Relaxed structures: Fm-3m Fe3Si(100) on P4/mmm FePt(001)

1 cell of Fe3Si(100) on 2 of FePt(001), with [01-1] along [110]; the film is strained by −2.8% and −2.8% in the plane and +3.0% along its normal. The learned potential PET-MAD placed the film on the substrate, for up to three pairs of terminations. DFT then relaxed up to 6 Å on each side of the interface, with the rest of the substrate held and the rest of the film rigid, and the same atoms of each slab alone.

The interface (23 Fe, 8 Pt and 5 Si atoms), relaxed in r2SCAN+rVV10:
36
Lattice="2.7272 2.7272 0 -2.7272 2.7272 0 0 0 40.32" pbc="T T F"
Pt -1.364 1.364 6.525
Pt 1.364 1.364 6.525
Fe 0 0 8.38
Fe 0 2.727 8.38
Pt -1.364 1.364 10.235
Pt 1.364 1.364 10.235
Fe 0 0 12.089
Fe 0 2.727 12.089
Pt -1.364 1.364 13.944
Pt 1.364 1.364 13.944
Fe -2.723 2.729 15.803
Fe -0.003 2.726 15.797
Pt -1.363 1.364 17.682
Pt 1.364 1.364 17.682
Fe 0.002 0.001 19.476
Fe 0 2.728 19.458
Fe -1.363 1.363 20.993
Fe -1.363 4.09 20.993
Si -2.727 2.727 22.477
Fe 0 2.727 22.49
Fe -1.363 1.363 23.999
Fe -1.363 4.09 23.999
Fe -2.727 2.727 25.511
Si 0.001 2.727 25.501
Fe -1.363 1.363 27
Fe -1.363 4.091 27
Si -2.726 2.727 28.444
Fe 0.001 2.727 28.444
Fe -1.363 1.363 29.889
Fe -1.363 4.091 29.889
Fe -2.726 2.727 31.333
Si 0.001 2.727 31.333
Fe -1.363 1.363 32.778
Fe -1.363 4.091 32.778
Si -2.726 2.727 34.222
Fe 0.001 2.727 34.222

The strained slab of Fm-3m Fe3Si(100) alone (15 Fe and 5 Si atoms), relaxed in r2SCAN+rVV10:
20
Lattice="2.7272 2.7272 0 -2.7272 2.7272 0 0 0 26.88" pbc="T T F"
Fe -1.356 1.4 6.669
Fe -1.357 4.071 6.668
Fe 0.012 2.735 8.247
Si -0.004 0.008 8.262
Fe -1.356 1.373 9.725
Fe -1.356 4.097 9.725
Fe 0.007 0.008 11.22
Si 0.008 2.735 11.201
Fe -1.357 1.372 12.718
Fe 1.37 1.372 12.718
Si 0.006 0.008 14.162
Fe 0.006 2.735 14.162
Fe -1.357 1.372 15.607
Fe 1.37 1.372 15.607
Fe 0.006 0.008 17.051
Si 0.006 2.735 17.051
Fe -1.357 1.372 18.496
Fe 1.37 1.372 18.496
Si 0.006 0.008 19.94
Fe 0.006 2.735 19.94
